Relaxed structures from a DFT study of interstitial Pt in GaN (P63mc)

They can include metastable forms and reference structures, such as a clean host or a free molecule. Learned potentials proposed many of the starting structures, and made any amorphous part.

A periodic cell (Ga150N150Pt, charge +2), relaxed in r2SCAN:
301
Lattice="15.919 0 0 -7.9595 13.7863 0 0 0 15.5531" pbc="T T T"
N 4.775 10.583 1.588
Pt 4.775 8.788 1.846
N 3.181 1.818 1.947
N 6.369 1.818 1.947
N 12.735 1.848 1.946
N 0.013 1.85 1.944
N 9.537 1.85 1.944
N 4.775 4.517 1.948
N -1.591 4.597 1.949
N 1.595 4.577 1.947
N 7.955 4.577 1.947
N 11.141 4.597 1.949
N 3.208 7.262 1.936
N 6.342 7.262 1.936
N -4.739 10.123 1.939
N -1.63 10.123 1.939
N 1.486 10.123 1.946
N 8.064 10.123 1.946
N -6.362 12.866 1.949
N -3.184 12.87 1.948
N -0.007 12.866 1.949
N 3.147 12.917 1.937
N 6.403 12.917 1.937
N -3.184 7.354 1.951
N 0.005 7.353 1.956
N 9.545 7.353 1.956
Ga 1.592 0.914 2.589
Ga 4.775 0.912 2.592
Ga 7.958 0.914 2.589
Ga 11.127 0.963 2.589
Ga 14.342 0.963 2.589
Ga 3.17 3.631 2.599
Ga 6.38 3.631 2.599
Ga -0.01 3.67 2.593
Ga 9.56 3.67 2.593
Ga 12.735 3.683 2.589
Ga -1.605 6.424 2.595
Ga 1.528 6.361 2.621
Ga 8.022 6.361 2.621
Ga 11.155 6.424 2.595
Ga -3.184 9.189 2.595
Ga -0.108 9.193 2.598
Ga 9.658 9.193 2.598
Ga -4.768 11.957 2.591
Ga -1.601 11.957 2.591
Ga 1.576 11.974 2.601
Ga 7.974 11.974 2.601
Ga 4.775 12.153 2.629
Ga 4.775 6.248 2.696
Ga 2.703 9.059 2.857
Ga 6.847 9.059 2.857
N 1.589 0.918 4.54
N 4.775 0.916 4.544
N 7.961 0.918 4.54
N 11.143 0.917 4.54
N 14.326 0.917 4.54
N -0.004 3.674 4.543
N 3.18 3.668 4.549
N 6.37 3.668 4.549
N 9.554 3.674 4.543
N 12.735 3.677 4.54
N -1.593 6.431 4.544
N 11.143 6.431 4.544
N -3.184 9.186 4.545
N -4.775 11.945 4.543
N -1.594 11.945 4.543
N 4.775 11.942 4.543
N 1.588 6.424 4.555
N 4.775 6.405 4.6
N 7.962 6.424 4.555
N -0.012 9.188 4.55
N 9.562 9.188 4.55
N 1.589 11.943 4.551
N 7.962 11.943 4.551
N 3.116 9.167 4.675
N 6.434 9.167 4.675
Ga 0 1.835 5.187
Ga 3.182 1.825 5.191
Ga 6.368 1.825 5.191
Ga 9.55 1.835 5.187
Ga 12.735 1.841 5.182
Ga 4.775 4.546 5.227
Ga -1.595 4.592 5.188
Ga 1.585 4.572 5.201
Ga 7.965 4.572 5.201
Ga 11.145 4.592 5.188
Ga -3.184 7.35 5.191
Ga -0.014 7.35 5.202
Ga 9.564 7.35 5.202
Ga -4.76 10.115 5.197
Ga -1.608 10.115 5.197
Ga 4.775 10.104 5.175
Ga -6.358 12.874 5.188
Ga -3.184 12.867 5.188
Ga -0.011 12.874 5.188
Ga 3.173 12.873 5.197
Ga 6.377 12.873 5.197
Ga 3.173 7.301 5.26
Ga 6.377 7.301 5.26
Ga 1.525 10.143 5.274
Ga 8.025 10.143 5.274
N 0.001 1.837 7.134
N 3.183 1.834 7.138
N 6.367 1.834 7.138
N 9.549 1.837 7.134
N 12.735 1.84 7.129
N -1.593 4.595 7.136
N 1.591 4.591 7.144
N 7.959 4.591 7.144
N 11.143 4.595 7.136
N -3.184 7.352 7.139
N -0.001 7.351 7.144
N 9.551 7.351 7.144
N -4.773 10.11 7.142
N -1.596 10.11 7.142
N 4.775 10.103 7.124
N -6.364 12.869 7.135
N -3.184 12.866 7.137
N -0.005 12.869 7.135
N 3.181 12.866 7.138
N 6.369 12.866 7.138
N 4.775 4.58 7.161
N 3.183 7.336 7.18
N 6.368 7.336 7.18
N 1.574 10.115 7.189
N 7.976 10.115 7.189
Ga 1.592 0.919 7.78
Ga 4.775 0.916 7.781
Ga 7.958 0.919 7.78
Ga 11.144 0.926 7.771
Ga 14.325 0.926 7.771
Ga -0.006 3.672 7.781
Ga 3.177 3.664 7.791
Ga 6.373 3.664 7.791
Ga 9.556 3.672 7.781
Ga 12.735 3.677 7.777
Ga -1.597 6.429 7.782
Ga 1.577 6.421 7.799
Ga 4.775 6.412 7.81
Ga 7.973 6.421 7.799
Ga 11.147 6.429 7.782
Ga -3.184 9.188 7.785
Ga -0.02 9.184 7.801
Ga 3.181 9.19 7.787
Ga 6.369 9.19 7.787
Ga 9.57 9.184 7.801
Ga -4.774 11.95 7.782
Ga -1.595 11.95 7.782
Ga 4.775 11.947 7.773
Ga 1.582 11.964 7.791
Ga 7.968 11.964 7.791
N 1.591 0.921 9.729
N 4.775 0.919 9.731
N 7.959 0.921 9.729
N 11.142 0.931 9.716
N 14.327 0.931 9.716
N -0.002 3.678 9.729
N 3.18 3.673 9.737
N 6.37 3.673 9.737
N 9.552 3.678 9.729
N 12.735 3.68 9.726
N -1.595 6.433 9.731
N 1.584 6.43 9.74
N 4.775 6.425 9.747
N 7.967 6.43 9.74
N 11.145 6.433 9.731
N -3.184 9.191 9.733
N -0.01 9.187 9.74
N 3.182 9.192 9.734
N 6.368 9.192 9.734
N 9.56 9.187 9.74
N -4.775 11.949 9.731
N -1.594 11.949 9.731
N 1.583 11.955 9.728
N 4.775 11.954 9.723
N 7.967 11.955 9.728
Ga 3.172 12.883 10.341
Ga 6.378 12.883 10.341
Ga 0.001 1.842 10.365
Ga 3.183 1.835 10.371
Ga 6.367 1.835 10.371
Ga 9.549 1.842 10.365
Ga 12.735 1.844 10.361
Ga -1.594 4.596 10.368
Ga 1.588 4.59 10.372
Ga 4.775 4.583 10.374
Ga 7.962 4.59 10.372
Ga 11.144 4.596 10.368
Ga 3.179 7.347 10.36
Ga 6.372 7.347 10.36
Ga -3.184 7.353 10.37
Ga -0.009 7.351 10.374
Ga 9.559 7.351 10.374
Ga -4.771 10.114 10.374
Ga -1.598 10.114 10.374
Ga 1.58 10.118 10.354
Ga 4.775 10.116 10.357
Ga 7.97 10.118 10.354
Ga -6.362 12.873 10.372
Ga -3.184 12.869 10.369
Ga -0.007 12.873 10.372
N 0.005 1.847 12.316
N 3.184 1.838 12.322
N 6.366 1.838 12.322
N 9.545 1.847 12.316
N 12.735 1.845 12.313
N -1.592 4.599 12.321
N 1.592 4.594 12.323
N 4.775 4.587 12.323
N 7.958 4.594 12.323
N 11.142 4.599 12.321
N 3.18 7.345 12.311
N 6.37 7.345 12.311
N -3.184 7.354 12.322
N -0.005 7.356 12.325
N 9.555 7.356 12.325
N -4.773 10.115 12.324
N -1.596 10.115 12.324
N 1.575 10.122 12.302
N 4.775 10.127 12.318
N 7.975 10.122 12.302
N -6.364 12.872 12.323
N -3.184 12.87 12.321
N -0.005 12.872 12.323
N 3.158 12.894 12.282
N 6.392 12.894 12.282
Ga 11.138 0.937 12.946
Ga 14.331 0.937 12.946
Ga 1.581 6.43 12.943
Ga 4.775 6.424 12.932
Ga 7.969 6.43 12.943
Ga 3.158 9.19 12.892
Ga 6.393 9.19 12.892
Ga 1.588 11.957 12.945
Ga 4.775 12.018 12.851
Ga 7.962 11.957 12.945
Ga 1.591 0.923 12.956
Ga 4.775 0.919 12.957
Ga 7.959 0.923 12.956
Ga -0.003 3.68 12.955
Ga 3.181 3.671 12.957
Ga 6.369 3.671 12.957
Ga 9.553 3.68 12.955
Ga 12.735 3.681 12.954
Ga -1.596 6.434 12.959
Ga 11.146 6.434 12.959
Ga -3.184 9.191 12.955
Ga -0.009 9.195 12.952
Ga 9.559 9.195 12.952
Ga -4.774 11.953 12.957
Ga -1.595 11.953 12.957
N 3.162 9.2 14.849
N 6.388 9.2 14.849
N 4.775 12.078 14.776
N 1.59 0.92 14.911
N 4.775 0.92 14.911
N 7.96 0.92 14.911
N 11.136 0.946 14.901
N 14.333 0.946 14.901
N 0 3.686 14.91
N 3.181 3.674 14.914
N 6.369 3.674 14.914
N 9.55 3.686 14.91
N 12.735 3.687 14.909
N -1.593 6.438 14.916
N 1.581 6.433 14.905
N 4.775 6.42 14.897
N 7.969 6.433 14.905
N 11.143 6.438 14.916
N -3.184 9.19 14.907
N -0.005 9.193 14.911
N 9.555 9.193 14.911
N -4.777 11.952 14.912
N -1.592 11.952 14.912
N 1.596 11.951 14.91
N 7.954 11.951 14.91
Ga 4.775 10.229 15.202
Ga 0.005 1.849 15.541
Ga 3.183 1.831 15.546
Ga 6.367 1.831 15.546
Ga 9.545 1.849 15.541
Ga 12.735 1.851 15.54
Ga -1.593 4.599 15.546
Ga 1.591 4.59 15.539
Ga 4.775 4.578 15.539
Ga 7.959 4.59 15.539
Ga 11.143 4.599 15.546
Ga 3.175 7.341 15.472
Ga 6.375 7.341 15.472
Ga -3.184 7.356 15.546
Ga -0.007 7.357 15.541
Ga 9.557 7.357 15.541
Ga -4.768 10.117 15.536
Ga -1.601 10.117 15.536
Ga 1.584 10.114 15.525
Ga 7.966 10.114 15.525
Ga -6.367 12.871 15.545
Ga -3.184 12.871 15.548
Ga -0.002 12.871 15.545
Ga 3.178 12.899 15.523
Ga 6.372 12.899 15.523

A periodic cell (Ga150N150Pt, charge +1, net moment 1 μB), relaxed in r2SCAN:
301
Lattice="15.919 0 0 -7.9595 13.7863 0 0 0 15.5531" pbc="T T T"
Ga -3.191 12.871 -0.001
N 3.154 6.946 1.795
N 5.113 10.338 1.795
N 0.004 1.835 1.947
N 3.181 1.829 1.949
N 6.364 1.825 1.946
N 1.566 4.544 1.948
N 4.809 4.508 1.943
N 7.986 4.56 1.949
N 11.154 4.589 1.95
N 6.49 7.282 1.927
N 9.595 7.346 1.949
Pt 4.351 8.516 1.905
N -4.766 10.119 1.946
N -1.656 10.128 1.947
N 8.052 10.123 1.943
N 1.368 10.239 1.943
N -6.362 12.873 1.949
N -0.048 12.913 1.947
N 6.399 12.914 1.948
N 9.557 1.827 1.953
N 12.738 1.838 1.951
N -1.591 4.592 1.951
N -3.172 7.352 1.953
N 0 7.361 1.956
N -3.197 12.874 1.952
N 3.176 12.862 1.956
Ga 1.591 0.919 2.588
Ga 4.77 0.919 2.592
Ga 7.949 0.943 2.595
Ga 11.15 0.928 2.593
Ga 14.339 0.942 2.595
Ga 6.405 3.633 2.597
Ga -0.015 3.653 2.595
Ga 3.174 3.655 2.588
Ga 9.576 3.658 2.593
Ga 12.739 3.673 2.591
Ga -1.597 6.422 2.593
Ga 1.537 6.357 2.606
Ga 8.051 6.38 2.598
Ga 11.171 6.42 2.593
Ga -3.21 9.187 2.595
Ga -0.136 9.19 2.608
Ga 9.608 9.179 2.597
Ga -4.779 11.952 2.592
Ga -1.618 11.962 2.595
Ga 4.814 12.033 2.605
Ga 7.973 11.966 2.588
Ga 1.524 12.065 2.608
Ga 4.894 6.253 2.673
Ga 6.583 9.178 2.673
Ga 2.664 9.49 2.983
N 1.588 0.92 4.542
N 4.772 0.923 4.546
N 7.955 0.931 4.548
N 11.143 0.916 4.546
N 14.326 0.921 4.547
N -0.003 3.675 4.548
N 3.182 3.678 4.544
N 6.373 3.675 4.549
N 9.559 3.672 4.546
N 12.737 3.674 4.544
N -1.59 6.434 4.546
N 7.974 6.424 4.548
N 11.15 6.428 4.546
N -3.197 9.188 4.548
N 9.554 9.186 4.549
N -4.781 11.948 4.546
N 7.957 11.947 4.544
N -1.603 11.954 4.55
N 4.767 11.95 4.55
N 1.585 6.439 4.55
N 4.784 6.415 4.585
N -0.026 9.201 4.565
N 6.387 9.192 4.585
N 1.569 11.965 4.565
N 3.077 9.252 4.766
Ga -0.001 1.838 5.189
Ga 3.178 1.836 5.185
Ga 6.362 1.839 5.194
Ga 9.552 1.839 5.191
Ga 12.735 1.84 5.187
Ga -1.594 4.593 5.187
Ga 1.588 4.587 5.191
Ga 4.776 4.565 5.216
Ga 7.969 4.586 5.193
Ga 11.148 4.592 5.188
Ga 3.175 7.332 5.21
Ga 6.388 7.34 5.206
Ga 9.564 7.348 5.193
Ga -3.184 7.35 5.191
Ga -0.011 7.355 5.202
Ga -4.78 10.114 5.194
Ga -1.63 10.121 5.202
Ga 4.788 10.127 5.21
Ga 7.985 10.123 5.216
Ga -6.369 12.872 5.185
Ga -3.196 12.874 5.189
Ga -0.029 12.894 5.202
Ga 3.176 12.875 5.202
Ga 6.372 12.874 5.191
Ga 1.466 10.182 5.347
N -0.001 1.838 7.138
N 3.18 1.838 7.135
N 6.362 1.839 7.142
N 9.549 1.837 7.14
N 12.733 1.839 7.137
N -1.594 4.596 7.137
N 1.589 4.597 7.139
N 7.961 4.592 7.14
N 11.144 4.594 7.138
N -3.185 7.354 7.14
N -0.004 7.359 7.149
N 6.371 7.35 7.147
N 9.555 7.352 7.14
N -4.78 10.113 7.142
N -1.607 10.116 7.148
N -6.371 12.87 7.135
N -3.191 12.871 7.14
N -0.013 12.876 7.148
N 3.176 12.867 7.149
N 6.364 12.867 7.139
N 4.774 4.589 7.154
N 3.182 7.351 7.151
N 1.551 10.133 7.241
N 4.775 10.111 7.151
N 7.964 10.113 7.153
Ga 1.589 0.92 7.778
Ga 4.77 0.921 7.781
Ga 7.954 0.928 7.786
Ga 11.143 0.925 7.781
Ga 14.325 0.922 7.777
Ga -0.004 3.675 7.777
Ga 3.178 3.671 7.782
Ga 6.371 3.673 7.785
Ga 9.555 3.675 7.78
Ga 12.735 3.676 7.779
Ga -1.598 6.43 7.781
Ga 1.585 6.432 7.787
Ga 4.777 6.429 7.784
Ga 7.967 6.428 7.78
Ga 11.145 6.43 7.78
Ga -3.196 9.19 7.786
Ga -0.038 9.185 7.821
Ga 3.176 9.195 7.787
Ga 6.371 9.191 7.784
Ga 9.555 9.188 7.785
Ga -4.781 11.951 7.781
Ga -1.604 11.954 7.79
Ga 1.577 11.983 7.821
Ga 4.773 11.954 7.787
Ga 7.96 11.955 7.782
N 1.59 0.919 9.729
N 4.773 0.92 9.731
N 7.957 0.922 9.735
N 11.143 0.924 9.729
N 14.326 0.922 9.725
N -0.004 3.675 9.725
N 3.181 3.673 9.727
N 6.37 3.675 9.731
N 9.554 3.675 9.729
N 12.735 3.676 9.729
N -1.597 6.431 9.729
N 1.586 6.433 9.733
N 4.775 6.431 9.73
N 7.966 6.429 9.726
N 11.145 6.431 9.729
N -3.189 9.19 9.735
N 3.179 9.193 9.735
N 6.369 9.192 9.73
N 9.554 9.189 9.731
N -4.779 11.949 9.731
N -1.597 11.95 9.739
N 4.773 11.953 9.733
N 7.96 11.951 9.727
N -0.017 9.19 9.755
N 1.584 11.962 9.755
Ga -0.001 1.838 10.366
Ga 3.181 1.837 10.37
Ga 6.364 1.838 10.372
Ga 9.551 1.84 10.371
Ga 12.735 1.84 10.368
Ga -1.594 4.594 10.368
Ga 1.589 4.588 10.361
Ga 4.775 4.588 10.361
Ga 7.963 4.591 10.366
Ga 11.145 4.594 10.369
Ga -0.011 7.349 10.371
Ga 6.375 7.348 10.353
Ga -3.186 7.351 10.371
Ga 3.182 7.35 10.362
Ga 9.556 7.351 10.366
Ga -4.778 10.112 10.372
Ga -1.605 10.115 10.384
Ga 1.58 10.116 10.365
Ga 4.776 10.112 10.362
Ga 7.965 10.113 10.36
Ga -6.369 12.87 10.37
Ga -3.19 12.87 10.373
Ga -0.011 12.875 10.384
Ga 3.181 12.877 10.371
Ga 6.371 12.872 10.361
N 0 1.837 12.317
N 3.182 1.837 12.322
N 6.366 1.835 12.322
N 9.552 1.837 12.322
N 12.735 1.837 12.32
N -1.592 4.595 12.32
N 1.59 4.584 12.308
N 4.777 4.582 12.308
N 7.964 4.588 12.316
N 11.146 4.593 12.32
N 3.183 7.345 12.315
N 6.382 7.344 12.298
N -3.183 7.352 12.322
N -0.012 7.356 12.316
N 9.56 7.351 12.316
N -4.775 10.112 12.322
N -1.599 10.114 12.332
N 1.578 10.117 12.313
N 4.781 10.113 12.315
N 7.971 10.114 12.308
N -6.368 12.868 12.322
N -3.188 12.869 12.324
N -0.007 12.87 12.332
N 3.175 12.875 12.316
N 6.376 12.874 12.308
Ga 1.573 6.421 12.921
Ga 4.792 6.421 12.919
Ga 7.974 6.425 12.944
Ga 3.173 9.197 12.918
Ga 6.386 9.181 12.919
Ga 4.777 11.97 12.921
Ga 1.59 0.919 12.958
Ga 4.773 0.92 12.96
Ga 7.959 0.923 12.96
Ga 11.143 0.923 12.961
Ga 14.329 0.922 12.955
Ga -0.002 3.672 12.955
Ga 3.183 3.674 12.954
Ga 6.372 3.672 12.953
Ga 9.556 3.673 12.958
Ga 12.737 3.675 12.958
Ga -1.596 6.431 12.961
Ga 11.148 6.43 12.958
Ga -3.188 9.188 12.96
Ga -0.007 9.191 12.957
Ga 9.556 9.188 12.953
Ga -4.778 11.949 12.96
Ga 7.96 11.949 12.954
Ga -1.599 11.952 12.965
Ga 1.587 11.953 12.957
N 1.592 0.919 14.911
N 4.775 0.92 14.913
N 7.961 0.922 14.911
N 11.144 0.921 14.915
N 14.33 0.924 14.907
N -0.004 3.67 14.907
N 3.185 3.678 14.912
N 6.378 3.67 14.907
N 9.562 3.669 14.91
N 12.739 3.673 14.911
N -1.593 6.431 14.915
N 1.552 6.409 14.862
N 4.809 6.41 14.864
N 7.989 6.416 14.894
N 11.154 6.427 14.91
N -3.186 9.187 14.911
N -0.007 9.192 14.917
N 3.168 9.199 14.868
N 6.404 9.173 14.864
N 9.562 9.184 14.907
N -4.778 11.948 14.913
N 7.958 11.946 14.912
N -1.598 11.951 14.918
N 1.587 11.953 14.917
N 4.776 11.994 14.862
Ga 3.169 7.289 15.408
Ga 4.823 10.153 15.409
Ga 0.001 1.837 15.547
Ga 3.182 1.837 15.548
Ga 6.368 1.835 15.545
Ga 9.554 1.836 15.55
Ga 12.739 1.838 15.548
Ga -1.59 4.591 15.548
Ga 1.584 4.584 15.545
Ga 4.786 4.584 15.534
Ga 7.972 4.583 15.544
Ga 11.15 4.591 15.548
Ga 6.403 7.332 15.507
Ga 9.568 7.347 15.544
Ga -3.182 7.351 15.55
Ga -0.004 7.352 15.541
Ga -4.773 10.111 15.545
Ga -1.605 10.114 15.544
Ga 1.586 10.113 15.531
Ga 7.974 10.106 15.534
Ga -6.368 12.868 15.548
Ga -0.01 12.876 15.544
Ga 3.182 12.87 15.541
Ga 6.373 12.878 15.545

A periodic cell (Ga150N150Pt), relaxed in r2SCAN:
301
Lattice="15.919 0 0 -7.9595 13.7863 0 0 0 15.5531" pbc="T T T"
Ga 6.372 1.841 0
Ga 0.044 1.885 0.005
Ga 3.209 1.854 0.001
Ga 9.536 1.862 0.004
Ga 1.584 4.572 0.004
Ga 4.784 4.589 0.001
Ga 7.972 4.571 0.004
Ga 3.115 7.232 0.016
Ga -0.026 7.338 0.002
Ga 6.407 7.29 0
Ga -4.713 10.125 0.005
Ga -1.616 10.116 0.004
Ga 1.453 10.111 0.016
Ga 8.145 10.098 0.045
Ga -3.158 12.882 0.001
Ga -0.002 12.879 0.001
Ga 3.148 12.934 0
Ga 6.45 13.034 0.045
Ga 4.249 9.807 0.378
N 12.734 1.835 1.949
N 9.548 7.353 1.949
N 0.009 1.842 1.96
N 3.193 1.842 1.955
N 6.37 1.84 1.954
N 9.546 1.84 1.959
N -1.595 4.591 1.954
N 1.588 4.583 1.958
N 4.775 4.596 1.956
N 7.958 4.591 1.959
N 11.139 4.594 1.951
N -0.012 7.346 1.959
N 3.158 7.332 1.975
N 6.356 7.346 1.957
N -3.19 7.353 1.954
N -4.768 10.117 1.96
N -1.605 10.114 1.958
N 1.56 10.099 1.975
N 7.979 10.107 1.981
N -6.352 12.877 1.953
N -3.176 12.874 1.955
N 0 12.867 1.956
N 3.172 12.861 1.957
N 6.374 12.886 1.981
N 4.66 10.044 2.176
Ga 1.601 0.926 2.597
Ga 4.781 0.922 2.596
Ga 7.958 0.921 2.596
Ga 11.14 0.923 2.592
Ga 14.329 0.941 2.611
Ga -0.006 3.674 2.601
Ga 3.185 3.675 2.599
Ga 6.368 3.675 2.596
Ga 9.551 3.676 2.598
Ga 12.729 3.674 2.589
Ga -1.606 6.426 2.596
Ga 1.563 6.406 2.61
Ga 4.769 6.427 2.606
Ga 7.961 6.43 2.592
Ga 11.138 6.43 2.589
Ga -3.189 9.188 2.601
Ga -0.039 9.18 2.61
Ga 6.378 9.177 2.6
Ga 9.571 9.182 2.611
Ga 1.583 11.947 2.606
Ga -4.766 11.953 2.597
Ga -1.593 11.951 2.599
Ga 4.769 11.965 2.6
Ga 7.973 11.956 2.592
Ga 3.058 9.119 2.752
N 1.594 0.922 4.547
N 4.777 0.92 4.548
N 7.957 0.918 4.547
N 11.14 0.917 4.544
N 3.181 3.677 4.55
N 6.365 3.675 4.547
N 9.55 3.676 4.548
N 12.731 3.676 4.542
N -1.6 6.43 4.549
N 7.956 6.433 4.544
N 11.14 6.431 4.542
N -4.772 11.949 4.547
N -1.593 11.946 4.55
N 7.963 11.95 4.544
N 14.326 0.926 4.555
N -0.006 3.675 4.551
N 1.577 6.423 4.558
N 4.766 6.433 4.556
N -3.188 9.187 4.551
N -0.017 9.184 4.558
N 3.139 9.166 4.649
N 6.367 9.189 4.55
N 9.556 9.187 4.555
N 1.586 11.941 4.556
N 4.773 11.949 4.551
Ga 0.002 1.839 5.188
Ga 3.186 1.838 5.188
Ga 6.367 1.839 5.188
Ga 9.549 1.838 5.184
Ga 12.73 1.841 5.185
Ga -1.599 4.592 5.188
Ga 1.585 4.585 5.195
Ga 4.775 4.59 5.189
Ga 7.958 4.594 5.184
Ga 11.141 4.595 5.185
Ga -3.191 7.349 5.188
Ga -0.013 7.346 5.199
Ga 3.169 7.318 5.228
Ga 6.365 7.349 5.188
Ga 9.551 7.348 5.185
Ga -4.775 10.112 5.188
Ga -1.604 10.11 5.195
Ga 1.553 10.115 5.228
Ga 4.768 10.106 5.185
Ga 7.961 10.111 5.181
Ga -6.364 12.87 5.182
Ga -3.183 12.87 5.188
Ga -0.005 12.87 5.189
Ga 3.179 12.867 5.188
Ga 6.369 12.869 5.181
N 0.002 1.84 7.136
N 3.186 1.839 7.137
N 6.368 1.839 7.138
N 9.548 1.839 7.134
N 12.732 1.841 7.132
N -1.595 4.594 7.139
N 1.589 4.592 7.144
N 4.775 4.591 7.138
N 7.958 4.593 7.134
N 11.142 4.595 7.137
N -0.006 7.35 7.148
N 6.364 7.348 7.137
N 9.552 7.349 7.132
N -3.187 7.351 7.139
N -4.774 10.112 7.136
N -1.597 10.11 7.144
N 4.77 10.107 7.136
N 7.961 10.109 7.13
N -6.361 12.871 7.129
N -3.182 12.87 7.137
N -0.005 12.87 7.138
N 3.178 12.867 7.137
N 6.367 12.87 7.13
N 3.176 7.338 7.162
N 1.574 10.111 7.162
Ga 1.594 0.921 7.773
Ga 4.777 0.92 7.778
Ga 7.959 0.921 7.778
Ga 11.141 0.923 7.77
Ga 14.326 0.924 7.766
Ga -0.004 3.675 7.78
Ga 3.184 3.675 7.78
Ga 6.368 3.676 7.778
Ga 9.55 3.676 7.775
Ga 12.732 3.676 7.779
Ga -1.599 6.43 7.782
Ga 1.581 6.426 7.793
Ga 4.774 6.426 7.78
Ga 7.962 6.431 7.77
Ga 11.14 6.432 7.779
Ga -3.188 9.189 7.78
Ga -0.012 9.186 7.793
Ga 3.174 9.186 7.772
Ga 6.368 9.19 7.767
Ga 9.555 9.188 7.766
Ga -4.773 11.95 7.773
Ga -1.594 11.95 7.78
Ga 4.775 11.95 7.767
Ga 1.584 11.952 7.78
Ga 7.965 11.952 7.757
N 1.597 0.926 9.721
N 4.779 0.921 9.728
N 7.96 0.919 9.728
N 11.142 0.928 9.716
N 14.329 0.932 9.712
N -0.001 3.679 9.729
N 3.185 3.678 9.73
N 6.368 3.678 9.728
N 9.552 3.677 9.725
N 12.733 3.676 9.73
N -1.597 6.431 9.733
N 1.585 6.431 9.741
N 4.768 6.428 9.724
N 7.967 6.429 9.716
N 11.142 6.433 9.73
N -3.183 9.189 9.729
N -0.007 9.187 9.741
N 3.171 9.184 9.717
N 6.374 9.189 9.715
N 9.563 9.187 9.712
N -4.768 11.95 9.721
N -1.591 11.949 9.73
N 1.582 11.945 9.724
N 4.776 11.955 9.715
N 7.974 11.957 9.699
Ga 6.368 7.339 10.338
Ga 4.768 10.106 10.334
Ga 7.976 10.12 10.332
Ga 3.172 12.875 10.338
Ga 6.384 12.877 10.332
Ga 0.003 1.84 10.363
Ga 3.188 1.84 10.367
Ga 6.37 1.84 10.368
Ga 9.552 1.841 10.366
Ga 12.736 1.837 10.367
Ga -1.595 4.593 10.37
Ga 1.591 4.591 10.37
Ga 4.776 4.594 10.371
Ga 7.962 4.595 10.366
Ga 11.142 4.595 10.368
Ga -0.007 7.349 10.375
Ga -3.187 7.352 10.37
Ga 3.181 7.351 10.368
Ga 9.55 7.355 10.367
Ga -4.773 10.112 10.363
Ga -1.596 10.112 10.37
Ga 1.588 10.109 10.368
Ga -6.356 12.874 10.354
Ga -3.18 12.87 10.367
Ga -0.001 12.869 10.371
N 0.012 1.846 12.313
N 3.195 1.845 12.318
N 6.373 1.842 12.32
N 9.55 1.843 12.315
N 12.737 1.835 12.321
N -1.593 4.594 12.322
N 1.594 4.592 12.319
N 4.777 4.594 12.324
N 7.963 4.592 12.315
N 11.143 4.596 12.32
N -0.007 7.349 12.327
N 3.177 7.348 12.325
N 6.366 7.311 12.273
N -3.186 7.353 12.322
N 9.549 7.357 12.321
N -4.763 10.117 12.313
N -1.594 10.114 12.319
N 1.584 10.107 12.325
N 4.757 10.1 12.27
N 8.001 10.131 12.265
N -6.337 12.886 12.3
N -3.172 12.874 12.318
N -0.001 12.87 12.324
N 3.146 12.887 12.273
N 6.406 12.894 12.265
Ga 3.185 9.192 12.947
Ga 6.423 9.155 12.864
Ga 4.772 12.015 12.864
Ga 7.989 11.966 12.927
Ga 1.603 0.929 12.954
Ga 4.783 0.924 12.957
Ga 7.964 0.923 12.958
Ga 11.139 0.923 12.963
Ga 14.34 0.925 12.957
Ga 0.001 3.678 12.957
Ga 3.187 3.679 12.96
Ga 6.373 3.679 12.958
Ga 9.551 3.677 12.958
Ga 12.733 3.674 12.959
Ga -1.6 6.429 12.963
Ga 1.583 6.426 12.955
Ga 4.775 6.435 12.953
Ga 7.96 6.429 12.963
Ga 11.14 6.434 12.959
Ga -3.183 9.192 12.957
Ga -0.011 9.188 12.955
Ga 9.562 9.199 12.957
Ga 1.592 11.948 12.953
Ga -4.762 11.954 12.954
Ga -1.589 11.951 12.96
N 6.81 8.93 14.755
Pt 5.9 10.759 14.846
N 4.771 12.462 14.755
N 4.789 0.927 14.911
N 7.958 0.924 14.914
N 1.625 0.955 14.911
N 11.106 0.981 14.914
N 14.385 1.033 14.907
N 0.003 3.698 14.908
N 3.19 3.686 14.915
N 6.37 3.674 14.914
N 9.554 3.679 14.91
N 12.732 3.685 14.912
N -1.607 6.426 14.915
N 1.541 6.385 14.909
N 4.763 6.433 14.919
N 7.994 6.371 14.914
N 11.149 6.427 14.912
N 2.935 9.048 14.907
N -3.164 9.183 14.908
N -0.068 9.172 14.909
N 9.679 9.184 14.907
N 1.584 11.938 14.919
N -4.729 11.959 14.911
N -1.581 11.95 14.915
N 8.077 12.016 14.881
Ga 12.733 1.848 15.54
Ga 11.142 4.595 15.548
Ga 9.558 7.346 15.54
Ga -1.597 4.592 15.551
Ga -3.19 7.35 15.551
Ga -6.293 12.911 15.551
